Orthorhombic CsRbAg2SSe from first principles

This crystal was modelled from Cs2Cu2SSe (Amm2; itself a constructed crystal) by making a 1 + 1 superlattice of Cs and Rb (100) planes (on the ordered crystal's own axes), then replacing Cu by Ag.

Method
Structure relaxed by HSE06 in the program VASP. Also run on that structure: LAK (VASP). Relaxed separately: r2SCAN (VASP) and the machine-learned potential PET-MAD-S 1.6+D3(BJ).

Computing times, on virtual CPUs of a shared Intel Xeon server
Method | k-points | One run
HSE06 (VASP) | 3×3×3 | 4.5 min on 4 CPUs
r2SCAN (VASP) | 6×5×5 | 4.4 min on 4 CPUs
LAK (VASP) | 6×5×5 | 8.3 min on 2 CPUs
HSEsol (VASP) | 3×3×3 | 2.7 min on 6 CPUs
PET-MAD-S 1.6+D3(BJ) | n/a | under 1 s on 1 CPU
One run is the wall time to compute the 6-atom cell from scratch, at fixed geometry with those k-points, plus any analysis of its bands, orbitals and charges, which differs between methods. Semilocal runs correct the energies, forces and stresses of HSE06 (VASP) for a coarse k-mesh, and a single run's time leaves them out.

The formation energy's elemental references include the S8 molecule. The HSE06 k-mesh is coarse, which can put its gap about 0.05 eV off.

Structure
data_CsRbAg2SSe
_symmetry_space_group_name_H-M 'Amm2'
_symmetry_Int_Tables_number 38
_cell_length_a 5.6
_cell_length_b 5.214
_cell_length_c 15.704
_cell_angle_alpha 90
_cell_angle_beta 90
_cell_angle_gamma 90
loop_
_atom_site_label
_atom_site_fract_x
_atom_site_fract_y
_atom_site_fract_z
S1 0.5 0 0.4837
Ag1 0.2505 0 0.362
Se1 0 0 0.2315
Rb1 0 0 0.0105
Cs1 0.5 0 0.7012

Stability
At 0 K, PET-MAD-S 1.6+D3(BJ) finds a vibration that is very soft or unstable.

Properties
Property | HSE06 | r2SCAN | PET-MAD-S 1.6+D3(BJ) | LAK
Band gap (eV) | 2.64 | 2.09 | n/a | 2.07
Formation energy (eV/atom) | −0.766 | −0.803 | −0.780 | n/a
Volume per atom (Å³) | 38.21 | 37.05 | 35.54 | n/a
Harmonic-mean electron mass (m_e) | 0.462 | 0.467 | n/a | n/a

In HSE06 the gap is nearly direct.